Relaxed structures: Im-3m Na(110) on P4/mmm PdHg(101)

7 cells of Na(110) on 6 of PdHg(101), with [1-10] along [010]; the film is strained by +2.4% and −0.6% in the plane and −0.1% along its normal. The learned potential PET-MAD placed the film on the substrate, for up to three pairs of terminations. DFT then relaxed up to 6 Å on each side of the interface, with the rest of the substrate held and the rest of the film rigid, and the same atoms of each slab alone.

The interface (Hg30Na28Pd30), relaxed in r2SCAN+rVV10:
88
Lattice="-6.0598 0 0 -3.0299 -14.5585 0 0 0 34.56" pbc="T T F"
Hg -7.582 -10.145 6.747
Hg -4.552 -10.145 6.747
Hg -4.552 -5.292 6.747
Hg -1.522 -5.292 6.747
Hg -4.552 -0.44 6.747
Hg -1.522 -0.44 6.747
Pd -6.067 -12.541 7.021
Pd -3.037 -12.541 7.021
Pd -6.067 -7.688 7.021
Pd -3.037 -7.688 7.021
Pd -6.067 -2.835 7.021
Pd -3.037 -2.835 7.021
Hg -7.579 -13.019 9.281
Hg -4.549 -13.019 9.281
Pd -6.061 -10.562 9.263
Pd -3.031 -10.562 9.263
Hg -7.579 -8.166 9.281
Hg -4.549 -8.166 9.281
Pd -6.061 -5.709 9.263
Pd -3.031 -5.709 9.263
Hg -4.549 -3.314 9.281
Hg -1.519 -3.314 9.281
Pd -6.061 -0.856 9.263
Pd -3.031 -0.856 9.263
Pd -6.06 -13.489 11.611
Pd -3.03 -13.489 11.611
Hg -7.575 -11.063 11.611
Hg -4.545 -11.063 11.611
Pd -6.06 -8.636 11.611
Pd -3.03 -8.636 11.611
Hg -4.545 -6.21 11.611
Hg -1.515 -6.21 11.611
Pd -6.06 -3.783 11.611
Pd -3.03 -3.783 11.611
Hg -4.545 -1.357 11.611
Hg -1.515 -1.357 11.611
Hg -7.566 -13.92 13.949
Pd -6.05 -11.507 13.945
Pd -3.021 -11.506 13.945
Hg -7.566 -9.067 13.933
Pd -6.037 -6.651 13.942
Pd -3.035 -6.651 13.943
Hg -1.506 -4.21 13.943
Pd -6.035 -1.805 13.938
Pd -3.037 -1.805 13.939
Hg -4.535 -13.909 13.952
Hg -4.536 -9.056 13.976
Hg -4.535 -4.215 13.994
Pd -6.037 -14.381 16.265
Pd -3.018 -14.38 16.265
Pd -6.081 -9.533 16.272
Pd -2.979 -9.528 16.275
Hg -1.496 -7.105 16.322
Pd -6.103 -4.672 16.302
Pd -2.953 -4.672 16.306
Hg -1.497 -2.164 16.326
Hg -7.558 -11.995 16.391
Hg -4.527 -11.85 16.407
Hg -4.527 -7.026 16.463
Hg -4.528 -2.265 16.462
Na -4.556 -9.031 18.749
Na -4.545 -4.716 18.747
Na -4.538 -13.484 18.816
Na -4.536 -0.353 18.781
Na -7.593 -10.502 18.867
Na -1.518 -3.02 19.027
Na -1.53 -6.621 19.116
Na -7.557 -13.012 21.912
Na -4.526 -10.995 21.875
Na -4.528 -6.814 21.88
Na -4.529 -2.645 21.878
Na -1.497 -0.602 21.99
Na -7.554 -8.868 22.055
Na -1.498 -4.726 22.136
Na -4.55 -13.046 25.047
Na -7.58 -10.966 25.047
Na -4.55 -8.886 25.047
Na -1.52 -6.806 25.047
Na -4.55 -4.727 25.047
Na -1.52 -2.647 25.047
Na -4.55 -0.567 25.047
Na -7.58 -13.042 27.999
Na -4.55 -10.962 27.999
Na -7.58 -8.882 27.999
Na -4.55 -6.802 27.999
Na -1.52 -4.723 27.999
Na -4.55 -2.643 27.999
Na -1.52 -0.563 27.999

The strained slab of Im-3m Na(110) alone (Na28), relaxed in r2SCAN+rVV10:
28
Lattice="-6.0598 0 0 -3.0299 -14.5585 0 0 0 22.4" pbc="T T F"
Na -4.542 -13.037 6.803
Na -7.571 -10.958 6.795
Na -4.546 -8.88 6.806
Na -1.509 -6.799 6.802
Na -4.549 -4.721 6.79
Na -1.51 -2.64 6.797
Na -4.541 -0.556 6.796
Na -7.583 -13.038 9.707
Na -4.549 -10.956 9.714
Na -7.579 -8.881 9.707
Na -4.544 -6.79 9.706
Na -1.517 -4.714 9.709
Na -4.548 -2.64 9.703
Na -1.517 -0.558 9.705
Na -4.554 -13.034 12.658
Na -7.584 -10.954 12.658
Na -4.554 -8.875 12.658
Na -1.524 -6.795 12.658
Na -4.554 -4.715 12.658
Na -1.524 -2.635 12.658
Na -4.554 -0.555 12.658
Na -7.583 -13.03 15.61
Na -4.554 -10.95 15.61
Na -7.583 -8.871 15.61
Na -4.554 -6.791 15.61
Na -1.524 -4.711 15.61
Na -4.554 -2.631 15.61
Na -1.524 -0.551 15.61
